Relaxed structures: P63/mmc InGaO3(11-20) on I-42d CuInS2(101)

1 cell of InGaO3(11-20) on 2 of CuInS2(101), with [1-100] along [010]; the film is strained by +3.0% and −4.5% in the plane and +1.4% along its normal. The learned potential PET-MAD placed the film on the substrate, for up to three pairs of terminations. DFT then relaxed up to 6 Å on each side of the interface, with the rest of the substrate held and the rest of the film rigid, and the same atoms of each slab alone.

The interface (20 Cu, 22 Ga, 42 In, 66 O and 40 S atoms), relaxed in r2SCAN+rVV10:
190
Lattice="5.4971 0 0 0 12.3887 0 0 0 56" pbc="T T F"
S 1.465 2.058 6.904
S 4.213 8.253 6.904
Cu 5.491 0.662 7.541
Cu 2.743 6.857 7.541
Cu 0.31 3.42 8.192
Cu 3.058 9.614 8.192
S 1.242 5.568 8.371
S 3.99 11.762 8.371
In 2.645 1.441 8.952
In 5.393 7.635 8.952
S 4.224 3.237 9.736
S 1.476 9.432 9.736
In 2.75 5.154 10.32
In 0.001 11.348 10.32
S 1.394 0.859 11.059
S 4.143 7.053 11.059
Cu 0.013 2.629 11.542
Cu 2.761 8.823 11.542
S 1.215 4.486 12.154
S 3.963 10.68 12.154
Cu 2.748 0.145 12.77
Cu 0 6.339 12.77
S 4.123 1.927 13.242
S 1.374 8.122 13.242
In 2.748 3.852 14.001
In 0 10.046 14.001
S 4.282 5.705 14.617
S 1.534 11.899 14.617
In 0 1.364 15.233
In 2.748 7.559 15.233
S 1.374 3.289 15.992
S 4.123 9.483 15.992
Cu 0 5.071 16.464
Cu 2.748 11.266 16.464
S 3.963 0.73 17.08
S 1.215 6.925 17.08
Cu 2.748 2.584 17.696
Cu 0 8.778 17.696
S 4.123 4.367 18.169
S 1.374 10.561 18.169
In 0 0.097 18.927
In 2.748 6.291 18.927
S 1.534 1.95 19.543
S 4.282 8.144 19.543
In 0 3.803 20.159
In 2.748 9.998 20.159
S 1.374 5.728 20.918
S 4.123 11.922 20.918
Cu 2.748 1.316 21.391
Cu 0 7.51 21.391
S 3.963 3.17 22.006
S 1.215 9.364 22.006
Cu 2.748 5.023 22.622
Cu 0 11.217 22.622
S 1.374 0.611 23.095
S 4.123 6.806 23.095
In 0 2.536 23.854
In 2.748 8.73 23.854
S 1.534 4.389 24.47
S 4.282 10.584 24.47
In 2.748 0.048 25.085
In 0 6.243 25.085
S 1.358 8.175 25.824
S 4.144 1.94 25.884
Cu 2.75 3.732 26.306
Cu 5.474 9.939 26.334
S 3.943 5.612 26.864
S 1.232 11.777 26.957
Cu 0.038 1.243 27.581
Cu 2.647 7.397 27.563
S 1.431 2.977 28.03
S 4.044 9.207 27.981
In 0.101 4.967 28.641
In 2.787 11.171 28.788
S 1.418 6.854 29.412
S 4.405 0.539 29.594
In 5.394 8.67 29.97
In 2.909 2.482 30.053
S 3.705 4.793 30.194
S 1.423 10.396 30.658
O 1.59 1.824 31.426
O 4.729 8.963 32.032
O 0.784 4.977 32.248
In 4.535 0.225 32.27
Ga 0.772 3.158 32.345
In 4.458 6.075 32.255
O 2.732 7.302 32.34
Ga 2.849 9.224 32.287
O 4.554 2.453 32.378
O 3.11 11.144 32.508
O 0.008 11.315 33.704
O 3.631 4.88 33.849
In 1.791 6.056 33.837
Ga 0.008 9.086 33.779
Ga 3.561 2.881 33.94
O 5.431 7.13 33.892
O 1.846 9.275 33.947
O 1.692 2.922 33.969
In 1.916 12.007 33.996
O 3.547 0.928 34.102
O 4.678 9.203 35.498
O 0.924 0.903 35.584
Ga 0.855 2.922 35.614
O 4.489 2.975 35.601
O 0.926 4.957 35.575
In 4.554 5.99 35.576
O 2.726 7.137 35.561
Ga 2.777 9.096 35.597
In 4.592 12.204 35.606
O 2.764 11.073 35.701
O 3.667 0.931 37.266
O 1.745 2.936 37.263
Ga 3.623 2.936 37.263
O 3.665 4.942 37.264
In 1.809 6.032 37.263
O 5.451 7.124 37.263
O 1.873 9.13 37.265
Ga 5.493 9.13 37.265
O 5.452 11.137 37.267
In 1.812 12.229 37.266
O 0.918 0.931 38.95
Ga 0.874 2.936 38.947
O 4.494 2.936 38.947
O 0.917 4.942 38.948
In 4.558 6.032 38.947
O 2.703 7.124 38.947
Ga 2.744 9.13 38.949
O 4.622 9.13 38.949
In 4.56 12.229 38.95
O 2.703 11.137 38.951
O 3.667 0.931 40.634
O 1.745 2.936 40.631
Ga 3.623 2.936 40.631
O 3.665 4.942 40.632
In 1.809 6.032 40.631
O 5.451 7.124 40.631
O 1.873 9.13 40.633
Ga 5.493 9.13 40.633
O 5.452 11.137 40.635
In 1.812 12.229 40.634
O 0.918 0.931 42.318
Ga 0.874 2.936 42.315
O 4.494 2.936 42.315
O 0.917 4.942 42.316
In 4.558 6.032 42.315
O 2.703 7.124 42.315
Ga 2.744 9.13 42.317
O 4.622 9.13 42.317
O 2.703 11.137 42.319
In 4.56 12.229 42.318
O 3.667 0.931 44.002
O 1.745 2.936 43.999
Ga 3.623 2.936 43.999
O 3.665 4.942 44
In 1.809 6.032 43.999
O 5.451 7.124 43.999
O 1.873 9.13 44.001
Ga 5.493 9.13 44.001
O 5.452 11.137 44.003
In 1.812 12.229 44.002
Ga 0.822 2.953 45.645
Ga 2.797 9.146 45.646
O 0.926 0.946 45.66
O 4.437 2.878 45.702
O 0.878 4.943 45.701
In 4.551 6.077 45.66
O 2.694 7.139 45.659
O 4.679 9.073 45.703
O 2.743 11.138 45.701
In 4.567 12.272 45.662
O 3.541 4.94 47.211
O 0.083 11.134 47.21
O 1.643 2.848 47.333
O 1.976 9.042 47.333
O 3.658 0.896 47.447
Ga 3.504 2.911 47.373
In 1.808 6.093 47.45
O 5.463 7.09 47.445
Ga 0.117 9.104 47.373
In 1.815 12.289 47.451
Ga 0.538 2.883 48.856
In 4.524 5.698 48.932
Ga 3.084 9.077 48.855
In 4.596 11.891 48.933
O 4.243 3.236 49.037
O 4.877 9.433 49.037
O 0.64 0.965 49.07
O 0.894 4.796 49.101
O 2.982 7.159 49.072
O 2.728 10.991 49.106

The strained slab of P63/mmc InGaO3(11-20) alone (22 Ga, 22 In and 66 O atoms), relaxed in r2SCAN+rVV10:
110
Lattice="5.4971 0 0 0 12.3887 0 0 0 30.24" pbc="T T F"
O 0.637 0.96 6.674
O 4.238 3.212 6.715
O 0.879 4.785 6.662
O 2.962 7.155 6.673
O 4.858 9.408 6.716
O 2.722 10.979 6.663
In 4.513 5.7 6.827
In 4.585 11.893 6.828
Ga 0.531 2.874 6.894
Ga 3.068 9.069 6.895
O 3.656 0.886 8.306
In 1.796 6.094 8.307
O 5.442 7.082 8.305
In 1.805 12.288 8.308
O 1.639 2.828 8.415
Ga 3.496 2.902 8.375
O 1.961 9.024 8.416
Ga 0.103 9.097 8.376
O 3.531 4.93 8.534
O 0.07 11.125 8.536
O 4.428 2.871 10.045
O 0.874 4.926 10.046
O 4.669 9.066 10.047
O 2.725 11.121 10.049
O 0.917 0.937 10.092
Ga 0.814 2.941 10.101
In 4.542 6.063 10.092
O 2.683 7.132 10.092
Ga 2.785 9.136 10.103
In 4.556 12.256 10.094
O 1.735 2.925 11.749
Ga 3.613 2.925 11.749
In 1.799 6.021 11.75
O 5.442 7.112 11.749
O 3.657 0.919 11.752
O 3.655 4.931 11.75
O 1.864 9.118 11.752
Ga 5.483 9.118 11.752
O 5.442 11.125 11.753
In 1.802 12.217 11.753
O 0.908 0.919 13.436
Ga 0.865 2.925 13.433
O 4.484 2.925 13.433
O 0.907 4.931 13.434
In 4.548 6.021 13.434
O 2.693 7.112 13.433
Ga 2.735 9.118 13.436
O 4.612 9.118 13.436
O 2.693 11.125 13.437
In 4.551 12.217 13.437
O 3.657 0.919 15.12
O 1.735 2.925 15.117
Ga 3.613 2.925 15.117
O 3.655 4.931 15.118
In 1.799 6.021 15.118
O 5.442 7.112 15.117
O 1.864 9.118 15.12
Ga 5.483 9.118 15.12
O 5.442 11.125 15.121
In 1.802 12.217 15.121
O 0.908 0.919 16.804
Ga 0.865 2.925 16.801
O 4.484 2.925 16.801
O 0.907 4.931 16.802
In 4.548 6.021 16.802
O 2.693 7.112 16.802
Ga 2.735 9.118 16.804
O 4.612 9.118 16.804
O 2.693 11.125 16.805
In 4.551 12.217 16.805
O 3.657 0.919 18.488
O 1.735 2.925 18.485
Ga 3.613 2.925 18.485
O 3.655 4.931 18.486
In 1.799 6.021 18.486
O 5.442 7.112 18.486
O 1.864 9.118 18.488
Ga 5.483 9.118 18.488
O 5.442 11.125 18.489
In 1.802 12.217 18.489
O 0.917 0.935 20.147
Ga 0.812 2.942 20.131
In 4.541 6.066 20.147
O 2.684 7.127 20.146
Ga 2.788 9.135 20.132
In 4.557 12.261 20.148
O 4.428 2.866 20.188
O 0.869 4.932 20.187
O 4.669 9.061 20.189
O 2.733 11.126 20.188
O 3.531 4.928 21.698
O 0.073 11.123 21.697
O 1.633 2.837 21.819
O 1.967 9.031 21.819
O 3.648 0.885 21.933
Ga 3.494 2.9 21.86
In 1.798 6.082 21.936
O 5.453 7.079 21.932
Ga 0.107 9.093 21.859
In 1.805 12.278 21.938
Ga 0.529 2.871 23.342
Ga 3.075 9.065 23.341
In 4.514 5.687 23.419
In 4.587 11.879 23.419
O 4.233 3.224 23.524
O 4.867 9.421 23.523
O 0.63 0.954 23.556
O 0.884 4.785 23.587
O 2.973 7.148 23.559
O 2.719 10.979 23.592

The interface (20 Cu, 22 Ga, 42 In, 66 O and 40 S atoms), relaxed in r2SCAN+rVV10:
190
Lattice="5.4971 0 0 0 12.3887 0 0 0 56" pbc="T T F"
S 1.353 5.666 6.751
S 4.101 11.86 6.751
In 3.139 1.217 8.036
S 4.359 3.288 7.952
In 0.39 7.411 8.036
S 1.611 9.483 7.952
In 2.766 5.019 8.616
In 0.017 11.214 8.616
S 1.266 0.827 9.533
S 4.014 7.021 9.533
Cu 5.394 2.672 9.891
Cu 2.646 8.867 9.891
S 1.237 4.461 10.535
S 3.985 10.655 10.535
Cu 2.767 0.115 11.138
Cu 0.018 6.309 11.138
S 4.109 1.922 11.647
S 1.361 8.117 11.647
In 2.748 3.852 12.395
In 0 10.046 12.395
S 4.282 5.705 13.011
S 1.534 11.899 13.011
In 0 1.364 13.627
In 2.748 7.559 13.627
S 1.374 3.289 14.385
S 4.123 9.483 14.385
Cu 0 5.071 14.858
Cu 2.748 11.266 14.858
S 3.963 0.73 15.474
S 1.215 6.925 15.474
Cu 2.748 2.584 16.09
Cu 0 8.778 16.09
S 4.123 4.367 16.563
S 1.374 10.561 16.563
In 0 0.097 17.322
In 2.748 6.291 17.322
S 1.534 1.95 17.937
S 4.282 8.144 17.937
In 0 3.803 18.553
In 2.748 9.998 18.553
S 1.374 5.728 19.312
S 4.123 11.922 19.312
Cu 2.748 1.316 19.785
Cu 0 7.51 19.785
S 3.963 3.17 20.4
S 1.215 9.364 20.4
Cu 2.748 5.023 21.016
Cu 0 11.217 21.016
S 1.374 0.611 21.489
S 4.123 6.806 21.489
In 0 2.536 22.248
In 2.748 8.73 22.248
S 1.534 4.389 22.864
S 4.282 10.584 22.864
In 2.748 0.048 23.479
In 0 6.243 23.479
S 4.123 1.972 24.238
S 1.374 8.167 24.238
Cu 2.748 3.755 24.711
Cu 0 9.95 24.711
S 3.963 5.609 25.327
S 1.215 11.803 25.327
Cu 0.054 1.314 25.93
Cu 2.748 7.46 25.935
S 4.097 9.265 26.354
S 1.454 3.058 26.486
In 5.493 4.934 27.181
In 2.719 11.149 27.172
S 4.249 0.63 27.719
S 1.445 6.852 27.721
In 5.41 8.73 28.391
In 2.849 2.503 28.536
Cu 3.028 6.32 29.138
Cu 0.297 0.064 29.191
S 1.408 10.555 29.197
S 4.229 4.448 29.344
S 1.132 1.893 30.132
S 4.035 7.962 30.212
Cu 0.326 3.986 30.846
Cu 2.829 9.573 30.921
O 1.569 4.438 32.269
O 2.238 10.68 32.345
In 1.938 1.164 32.388
O 3.676 2.453 32.361
In 1.965 7.413 32.447
O 0.11 12.387 32.391
Ga 3.455 4.313 32.534
O 3.643 6.188 32.499
O 0.293 8.677 32.479
Ga 0.377 10.559 32.612
In 4.68 1.29 33.977
O 1.034 2.338 33.991
Ga 0.89 4.353 34.026
In 4.693 7.463 34.02
O 2.861 0.179 34.057
O 4.541 4.309 34.116
O 1.001 6.36 34.062
O 2.87 8.549 34.056
Ga 2.965 10.558 34.069
O 4.801 10.517 34.156
O 0.09 0.173 35.729
In 1.93 1.273 35.739
O 3.779 2.347 35.745
O 1.815 4.341 35.705
O 3.777 6.353 35.742
O 2.038 10.553 35.724
Ga 3.7 4.352 35.773
In 1.936 7.449 35.753
O 0.099 8.542 35.759
Ga 0.165 10.557 35.795
O 2.826 0.166 37.423
In 4.683 1.258 37.422
O 1.041 2.348 37.421
Ga 0.997 4.354 37.419
O 4.616 4.354 37.418
O 1.039 6.36 37.42
In 4.68 7.45 37.419
O 2.825 8.541 37.419
Ga 2.867 10.548 37.421
O 4.745 10.547 37.421
O 0.077 0.166 39.107
In 1.934 1.258 39.106
O 3.789 2.348 39.105
O 1.868 4.354 39.102
Ga 3.745 4.354 39.102
O 3.788 6.36 39.104
In 1.932 7.45 39.103
O 0.077 8.541 39.103
Ga 0.118 10.548 39.105
O 1.996 10.547 39.105
O 2.826 0.166 40.791
In 4.683 1.258 40.79
O 1.041 2.348 40.789
Ga 0.997 4.354 40.786
O 4.616 4.354 40.786
O 1.039 6.36 40.788
In 4.68 7.45 40.787
O 2.825 8.541 40.787
Ga 2.867 10.548 40.789
O 4.745 10.547 40.789
O 0.077 0.166 42.475
In 1.934 1.258 42.474
O 3.789 2.348 42.473
O 1.868 4.354 42.47
Ga 3.745 4.354 42.471
O 3.788 6.36 42.472
In 1.932 7.45 42.471
O 0.077 8.541 42.471
Ga 0.118 10.548 42.473
O 1.996 10.547 42.473
O 2.826 0.166 44.159
In 4.683 1.258 44.158
O 1.041 2.348 44.157
Ga 0.997 4.354 44.155
O 4.616 4.354 44.154
O 1.039 6.36 44.156
In 4.68 7.45 44.155
O 2.825 8.541 44.155
Ga 2.867 10.548 44.157
O 4.745 10.547 44.157
In 1.941 1.301 45.818
O 3.798 2.364 45.816
Ga 3.693 4.371 45.801
In 1.925 7.495 45.816
O 0.068 8.557 45.815
Ga 0.172 10.564 45.802
O 0.117 0.167 45.857
O 1.811 4.295 45.857
O 3.749 6.361 45.856
O 2.053 10.491 45.858
O 2.954 0.164 47.366
O 0.915 6.358 47.367
Ga 0.878 4.329 47.529
O 4.514 4.266 47.488
Ga 2.988 10.522 47.529
O 4.848 10.46 47.489
In 4.686 1.318 47.607
O 1.032 2.314 47.602
In 4.679 7.511 47.606
O 2.837 8.508 47.601
Ga 3.41 4.301 49.011
Ga 0.458 10.494 49.011
In 1.971 0.92 49.089
In 1.898 7.116 49.088
O 3.511 2.383 49.226
O 1.617 4.653 49.193
O 0.357 8.577 49.228
O 2.251 10.851 49.192
O 0.103 0.02 49.261
O 3.765 6.214 49.256
